Relaxed surfaces of TmZrGa4 (I-4m2)

Miller indices refer to the conventional cell with roughly a = 4.1 Å, c = 26.2 Å. A slab's termination, or an adsorbate's site, needn't be the most stable one. Unless it was free, the lattice is the bulk crystal's, which may come from another functional.

A (118) slab (40 Ga, 10 Tm and 10 Zr atoms), relaxed in r2SCAN:
60
Lattice="5.843 0 0 2.9215 17.5518 0 0 0 26.1301" pbc="T T F"
Tm 2.99 3.337 7.909
Ga 5.881 3.993 8.098
Ga 4.297 6.25 8.313
Ga 3.032 0.311 8.503
Ga 2.861 8.734 8.571
Ga 5.644 8.711 8.647
Zr 1.413 6.344 8.715
Ga 7.09 11.12 8.992
Zr 4.223 11.089 9.177
Ga 4.179 16.226 9.178
Tm 6.027 13.916 9.374
Ga 3.161 13.869 9.462
Tm 5.785 1.478 9.703
Ga 7.63 16.356 9.924
Ga 2.844 2.023 10.42
Ga 1.38 4.186 10.469
Zr 4.328 4.457 10.731
Ga 2.946 6.916 10.914
Ga 5.767 6.858 10.965
Zr 7.196 9.2 11.253
Ga 4.272 9.418 11.394
Ga 5.793 11.802 11.502
Tm 2.803 12.074 11.848
Ga 7.168 14.539 11.901
Ga 4.31 14.602 11.889
Tm 5.705 17.11 12.017
Ga 8.645 17.496 12.312
Ga 4.3 2.225 12.574
Zr 1.35 2.489 12.804
Ga 2.815 4.897 13.031
Ga 5.736 4.874 13.099
Zr 4.272 7.282 13.326
Ga 1.378 7.546 13.557
Ga 2.802 9.827 13.818
Tm 5.705 10.213 14.113
Ga 4.31 12.721 14.241
Ga 7.168 12.784 14.229
Tm 2.803 15.249 14.282
Ga 5.793 15.521 14.628
Ga 1.35 0.353 14.736
Zr 4.274 0.571 14.877
Ga 2.846 2.913 15.166
Ga 5.868 2.855 15.216
Zr 1.407 5.314 15.399
Ga 4.301 5.585 15.661
Ga 5.765 7.748 15.71
Ga 7.63 10.967 16.206
Tm 2.864 8.294 16.427
Ga 3.161 13.454 16.669
Tm 6.027 13.407 16.756
Ga 4.179 11.097 16.953
Zr 4.223 16.234 16.953
Ga 7.09 16.203 17.138
Zr 4.334 3.428 17.415
Ga 2.723 1.06 17.483
Ga 5.782 1.037 17.559
Ga 5.953 9.46 17.627
Ga 1.375 3.521 17.817
Ga 2.96 5.778 18.032
Tm 5.912 6.435 18.221

A (116) slab (40 Ga, 10 Tm and 10 Zr atoms), relaxed in r2SCAN:
60
Lattice="5.843 0 0 0 15.7581 0 0 0 25.3075" pbc="T T F"
Ga 1.511 8.151 7.296
Ga 0.362 5.769 7.645
Ga 2.772 0.524 7.75
Ga 5.839 0.539 7.724
Ga 4.196 2.93 7.728
Tm 0.152 10.926 7.655
Tm 3.22 5.767 7.843
Ga 1.433 13.841 7.761
Zr 1.332 2.957 7.872
Ga 3.02 11.606 7.859
Ga 4.869 8.195 8.036
Zr 4.4 13.961 8.152
Tm 2.871 9.36 9.802
Ga 1.181 6.98 9.916
Ga 2.827 3.913 10.137
Ga 4.386 12.037 10.181
Zr 4.341 1.343 10.269
Tm 5.708 4.337 10.347
Ga 5.833 9.709 10.294
Ga 2.896 14.744 10.308
Ga 0.069 14.78 10.293
Ga 1.407 1.612 10.358
Zr 1.454 12.321 10.387
Ga 3.931 6.637 10.485
Ga 1.643 5.248 12.394
Tm 5.825 7.659 12.462
Ga 1.447 10.373 12.506
Ga 5.842 2.355 12.644
Ga 5.813 13.078 12.633
Zr 1.446 15.497 12.62
Ga 2.921 8.038 12.663
Zr 4.367 10.653 12.687
Ga 2.891 13.073 12.675
Ga 4.369 0.019 12.801
Tm 2.903 2.733 12.846
Ga 4.565 5.145 12.914
Ga 1.009 3.755 14.823
Ga 4.329 8.781 14.949
Zr 4.376 13.83 14.92
Ga 2.912 0.683 15.013
Tm 2.787 6.056 14.961
Zr 1.419 9.05 15.039
Ga 2.991 11.371 15.015
Ga 5.817 11.407 15
Ga 1.465 14.114 15.126
Ga 5.748 6.48 15.171
Ga 4.102 3.412 15.392
Tm 5.793 1.033 15.505
Zr 1.479 12.189 17.155
Ga 1.948 2.197 17.272
Zr 4.254 7.436 17.435
Ga 0.098 14.545 17.449
Tm 0.299 4.625 17.465
Ga 4.354 12.31 17.546
Ga 1.274 7.463 17.579
Ga 2.917 9.854 17.584
Ga 5.694 9.869 17.558
Ga 3.283 4.624 17.663
Tm 3.074 15.225 17.653
Ga 4.432 2.241 18.012
